Relaxed surfaces of Sr2PK3 (P-3m1)

Miller indices refer to the conventional cell with roughly a = 4.5 Å, c = 38.5 Å. A slab's termination, or an adsorbate's site, needn't be the most stable one. Unless it was free, the lattice is the bulk crystal's, which may come from another functional.

A (0001) slab (6 K, 2 P and 4 Sr atoms, net moment 0.1 μB), relaxed in r2SCAN:
12
Lattice="4.5484 0 0 -2.2742 3.939 0 0 0 49.6286" pbc="T T F"
Sr 0 2.626 7.929
P 2.274 1.313 9.383
Sr 0 0 10.992
K 2.274 1.313 14.882
K 0 2.626 18.897
K 2.274 1.313 22.844
K 0 2.626 26.784
K 2.274 1.313 30.731
K 0 2.626 34.746
Sr 0 0 38.636
P 0 2.626 40.245
Sr 2.274 1.313 41.699

A (0001) slab (6 K, 2 P and 4 Sr atoms, net moment 0.9 μB), relaxed in r2SCAN:
12
Lattice="4.5484 0 0 -2.2742 3.939 0 0 0 49.5783" pbc="T T F"
K 0 2.626 7.806
K 2.274 1.313 11.707
K 0 2.626 15.735
Sr 0 0 19.775
P 0 2.626 21.272
Sr 2.274 1.313 22.829
Sr 0 2.626 26.75
P 2.274 1.313 28.306
Sr 0 0 29.803
K 2.274 1.313 33.844
K 0 2.626 37.871
K 2.274 1.313 41.772
